Relaxed structures: R-3m RbLuSe2(10-14) on Cmc21 Zn2PN3(100)

3 cells of RbLuSe2(10-14) on 4 of Zn2PN3(100), with [3-2-1-1] along [001]; the film is strained by −2.4% and −3.4% in the plane and +1.1% along its normal. The learned potential PET-MAD placed the film on the substrate, for up to three pairs of terminations. DFT then relaxed up to 6 Å on each side of the interface, with the rest of the substrate held and the rest of the film rigid, and the same atoms of each slab alone.

The interface (18 Lu, 96 N, 32 P, 18 Rb, 36 Se and 64 Zn atoms), relaxed in r2SCAN+rVV10:
264
Lattice="-9.8398 0 0 -4.9199 -10.8756 0 0 0 50.4" pbc="T T F"
N -12.772 -9.232 7.648
N -7.852 -9.232 7.648
N -10.312 -7.081 7.649
N -5.393 -7.081 7.649
N -7.852 -3.794 7.648
N -2.932 -3.794 7.648
N -10.312 -1.643 7.649
N -5.393 -1.643 7.649
Zn -9.748 -8.924 7.734
Zn -4.828 -8.924 7.734
Zn -12.206 -7.389 7.737
Zn -7.286 -7.389 7.737
Zn -9.747 -3.486 7.734
Zn -4.828 -3.486 7.734
Zn -7.286 -1.951 7.737
Zn -2.366 -1.951 7.737
N -10.65 -10.224 9.017
N -5.73 -10.224 9.017
P -12.366 -9.994 8.999
P -7.446 -9.994 8.999
P -9.906 -6.317 8.999
P -4.986 -6.317 8.999
N -8.19 -6.087 9.019
N -3.27 -6.087 9.019
N -10.65 -4.786 9.017
N -5.73 -4.786 9.017
P -7.446 -4.556 8.999
P -2.526 -4.556 8.999
P -9.906 -0.88 8.999
P -4.986 -0.88 8.999
N -8.19 -0.649 9.019
N -3.27 -0.649 9.019
N -12.762 -9.228 10.376
N -7.843 -9.228 10.376
N -10.303 -7.086 10.376
N -5.383 -7.086 10.376
N -7.843 -3.79 10.376
N -2.923 -3.79 10.376
N -10.303 -1.648 10.376
N -5.383 -1.648 10.376
Zn -9.835 -9.021 10.6
Zn -4.915 -9.021 10.6
Zn -12.294 -7.292 10.599
Zn -7.375 -7.292 10.599
Zn -9.835 -3.583 10.6
Zn -4.915 -3.583 10.6
Zn -7.375 -1.854 10.599
Zn -2.455 -1.854 10.599
Zn -12.303 -10.009 12.149
Zn -7.383 -10.009 12.149
Zn -9.845 -6.305 12.149
Zn -4.925 -6.305 12.149
Zn -7.383 -4.572 12.149
Zn -2.463 -4.572 12.149
Zn -9.845 -0.867 12.149
Zn -4.925 -0.867 12.149
N -10.309 -9.809 12.353
N -5.39 -9.809 12.353
N -12.77 -6.504 12.353
N -7.85 -6.504 12.353
N -10.309 -4.371 12.353
N -5.39 -4.371 12.353
N -7.85 -1.066 12.353
N -2.93 -1.066 12.353
P -9.902 -9.025 13.697
P -4.982 -9.025 13.697
N -13.121 -8.8 13.697
N -8.201 -8.8 13.697
N -10.661 -7.513 13.697
N -5.741 -7.513 13.697
P -12.362 -7.289 13.697
P -7.442 -7.289 13.697
P -9.902 -3.587 13.697
P -4.982 -3.587 13.697
N -8.201 -3.363 13.697
N -3.281 -3.363 13.697
N -10.661 -2.075 13.697
N -5.741 -2.075 13.697
P -7.442 -1.851 13.697
P -2.522 -1.851 13.697
N -10.309 -9.809 15.041
N -5.39 -9.809 15.041
N -12.77 -6.504 15.041
N -7.85 -6.504 15.041
N -10.309 -4.371 15.041
N -5.39 -4.371 15.041
N -7.85 -1.066 15.041
N -2.93 -1.066 15.041
Zn -12.3 -10.01 15.231
Zn -7.38 -10.01 15.231
Zn -9.84 -6.303 15.231
Zn -4.92 -6.303 15.231
Zn -7.38 -4.572 15.231
Zn -2.46 -4.572 15.231
Zn -9.84 -0.866 15.231
Zn -4.92 -0.866 15.231
Zn -9.84 -9.022 16.818
Zn -4.92 -9.022 16.818
Zn -12.3 -7.291 16.818
Zn -7.38 -7.291 16.818
Zn -9.84 -3.584 16.818
Zn -4.92 -3.584 16.818
Zn -7.38 -1.853 16.818
Zn -2.46 -1.853 16.818
N -12.769 -9.223 17.008
N -7.85 -9.223 17.008
N -10.309 -7.09 17.008
N -5.39 -7.09 17.008
N -7.85 -3.785 17.008
N -2.93 -3.785 17.008
N -10.309 -1.653 17.008
N -5.39 -1.653 17.008
N -10.661 -10.232 18.352
N -5.741 -10.232 18.352
P -12.362 -10.008 18.352
P -7.442 -10.008 18.352
P -9.902 -6.306 18.352
P -4.982 -6.306 18.352
N -8.201 -6.082 18.352
N -3.281 -6.082 18.352
N -10.661 -4.794 18.352
N -5.741 -4.794 18.352
P -7.442 -4.57 18.352
P -2.522 -4.57 18.352
P -9.902 -0.868 18.352
P -4.982 -0.868 18.352
N -8.201 -0.644 18.352
N -3.281 -0.644 18.352
N -12.796 -9.213 19.679
N -7.837 -9.225 19.697
N -10.321 -7.102 19.678
N -5.389 -7.094 19.693
N -7.844 -3.791 19.709
N -2.935 -3.781 19.706
N -5.384 -1.662 19.703
N -10.318 -1.64 19.713
Zn -9.823 -9.019 19.848
Zn -4.946 -9.033 19.903
Zn -12.31 -7.292 19.862
Zn -7.376 -7.294 19.853
Zn -9.835 -3.564 19.905
Zn -4.922 -3.591 19.939
Zn -7.373 -1.864 19.901
Zn -2.469 -1.849 19.944
Zn -12.315 -10.057 21.374
Zn -4.904 -6.256 21.425
Zn -9.849 -6.238 21.374
Zn -7.389 -10.057 21.459
N -10.331 -9.847 21.548
Zn -7.369 -4.544 21.518
Zn -2.46 -4.518 21.518
Zn -9.846 -0.893 21.524
Zn -4.933 -0.911 21.514
N -12.761 -6.461 21.589
N -7.87 -6.484 21.583
N -5.405 -9.83 21.682
N -10.307 -4.299 21.701
N -7.844 -1.118 21.69
N -5.375 -4.346 21.775
N -2.942 -1.096 21.769
P -9.94 -9.071 22.914
N -8.231 -8.83 22.893
N -13.168 -8.741 22.935
N -10.661 -7.534 22.873
N -5.744 -7.441 22.906
P -7.466 -7.299 22.919
P -5.039 -8.962 23.001
P -12.347 -7.232 22.951
P -9.89 -3.581 23.11
N -8.175 -3.397 23.117
N -5.761 -2.091 23.137
P -7.484 -1.866 23.101
P -4.97 -3.595 23.159
N -3.266 -3.35 23.168
N -10.656 -2.042 23.163
P -2.526 -1.821 23.165
Zn -12.284 -10.125 24.013
Zn -9.724 -6.235 24.066
N -10.412 -9.847 24.219
N -7.862 -6.626 24.294
N -12.65 -6.45 24.295
N -5.524 -9.568 24.414
Zn -4.74 -6.338 24.383
N -10.235 -4.42 24.422
N -7.976 -1.029 24.385
Zn -7.523 -9.872 24.512
N -5.311 -4.422 24.536
N -2.929 -1.011 24.523
Zn -7.274 -4.806 24.65
Zn -2.34 -4.56 24.627
Zn -4.996 -0.846 24.602
Zn -9.879 -0.574 24.557
Se -8.69 -9.276 26.689
Rb -8.902 -2.798 26.74
Se -5.613 -1.754 26.81
Lu -6.288 -8.227 26.924
Lu -4.955 -4.39 26.884
Lu -2.964 -1.021 26.852
Rb -12.053 -9.808 26.992
Rb -10.535 -6.491 26.956
Se -2.29 -3.657 27.049
Se -3.93 -7.005 27.127
Se -7.367 -5.527 27.088
Se -0.415 0 27.225
Se -6.45 -8.226 29.722
Se -3.142 -0.966 29.735
Se -4.837 -4.503 29.799
Lu -5.527 -10.819 30.029
Rb -9.614 -8.997 29.982
Lu -3.958 -7.099 30.012
Lu -2.286 -3.54 30.024
Rb -6.386 -1.681 30.026
Se -11.202 -6.136 30.241
Rb -7.994 -5.365 30.197
Se -12.827 -9.694 30.263
Se -9.548 -2.532 30.256
Se -5.681 -10.729 32.832
Se -4.041 -7.104 32.832
Se -2.401 -3.478 32.832
Lu -12.947 -9.683 33.089
Rb -7.206 -7.868 33.09
Lu -11.307 -6.058 33.089
Rb -5.566 -4.243 33.09
Lu -9.667 -2.433 33.089
Rb -3.926 -0.618 33.09
Se -10.371 -8.637 33.345
Se -8.731 -5.012 33.345
Se -7.091 -1.387 33.345
Se -13.066 -9.639 35.917
Se -11.426 -6.014 35.917
Se -9.786 -2.388 35.917
Rb -6.391 -10.404 36.176
Lu -10.492 -8.593 36.174
Rb -4.751 -6.778 36.176
Lu -8.852 -4.968 36.174
Rb -3.111 -3.153 36.176
Lu -7.212 -1.343 36.174
Se -7.916 -7.547 36.43
Se -6.276 -3.922 36.43
Se -4.636 -0.297 36.43
Se -10.613 -8.528 39.032
Se -8.973 -4.903 39.032
Se -7.333 -1.278 39.032
Rb -13.737 -9.327 39.345
Lu -8.075 -7.485 39.264
Rb -12.097 -5.702 39.345
Lu -6.435 -3.86 39.264
Rb -10.457 -2.077 39.345
Lu -4.795 -0.234 39.264
Se -7.098 -10.1 39.376
Se -5.458 -6.475 39.376
Se -3.818 -2.85 39.376
Lu -7.099 -10.095 42.075
Se -8.074 -7.48 42.102
Lu -5.459 -6.47 42.075
Se -6.434 -3.855 42.102
Lu -3.819 -2.845 42.075
Se -4.794 -0.229 42.102
Se -4.674 -9.004 42.662
Se -3.034 -5.379 42.662
Se -1.394 -1.754 42.662
Rb -11.255 -8.259 42.765
Rb -9.615 -4.634 42.765
Rb -7.975 -1.008 42.765

The strained slab of R-3m RbLuSe2(10-14) alone (18 Lu, 18 Rb and 36 Se atoms), relaxed in r2SCAN+rVV10:
72
Lattice="-9.8398 0 0 -4.9199 -10.8756 0 0 0 30.24" pbc="T T F"
Rb -12.192 -9.986 7.004
Rb -10.552 -6.361 7.004
Rb -8.912 -2.735 7.004
Se -8.921 -9.247 7.097
Se -7.28 -5.622 7.097
Se -5.641 -1.997 7.097
Se -5.543 -10.76 7.65
Se -3.903 -7.135 7.65
Se -2.263 -3.51 7.65
Lu -6.497 -8.154 7.684
Lu -4.857 -4.529 7.684
Lu -3.217 -0.904 7.684
Rb -9.714 -8.916 10.423
Se -6.502 -8.15 10.366
Rb -8.075 -5.291 10.423
Se -4.862 -4.525 10.366
Rb -6.434 -1.666 10.423
Se -3.222 -0.9 10.366
Lu -5.541 -10.759 10.492
Lu -3.901 -7.134 10.492
Lu -2.261 -3.509 10.492
Se -12.852 -9.711 10.714
Se -11.212 -6.085 10.714
Se -9.572 -2.46 10.714
Se -5.69 -10.701 13.313
Se -4.05 -7.076 13.313
Se -2.41 -3.451 13.313
Lu -12.956 -9.656 13.569
Rb -7.215 -7.841 13.571
Lu -11.316 -6.03 13.569
Rb -5.575 -4.215 13.571
Lu -9.676 -2.405 13.569
Rb -3.935 -0.59 13.571
Se -10.38 -8.609 13.826
Se -8.74 -4.984 13.826
Se -7.1 -1.359 13.826
Se -13.075 -9.611 16.398
Se -11.435 -5.986 16.398
Se -9.795 -2.361 16.398
Rb -6.4 -10.376 16.656
Lu -10.501 -8.566 16.655
Rb -4.761 -6.751 16.656
Lu -8.861 -4.941 16.655
Rb -3.12 -3.126 16.656
Lu -7.221 -1.315 16.655
Se -7.926 -7.52 16.911
Se -6.286 -3.894 16.911
Se -4.646 -0.269 16.911
Se -10.623 -8.501 19.512
Se -8.983 -4.875 19.512
Se -7.343 -1.25 19.512
Lu -8.084 -7.457 19.745
Lu -6.444 -3.832 19.745
Lu -4.804 -0.207 19.745
Rb -13.746 -9.3 19.826
Rb -12.107 -5.674 19.826
Rb -10.467 -2.049 19.826
Se -7.107 -10.073 19.856
Se -5.468 -6.447 19.856
Se -3.828 -2.822 19.856
Lu -7.108 -10.068 22.555
Se -8.083 -7.452 22.583
Lu -5.468 -6.442 22.555
Se -6.443 -3.827 22.583
Lu -3.828 -2.817 22.555
Se -4.803 -0.202 22.583
Se -4.683 -8.976 23.142
Se -3.043 -5.351 23.142
Se -1.403 -1.726 23.142
Rb -11.265 -8.231 23.246
Rb -9.625 -4.606 23.246
Rb -7.985 -0.981 23.246
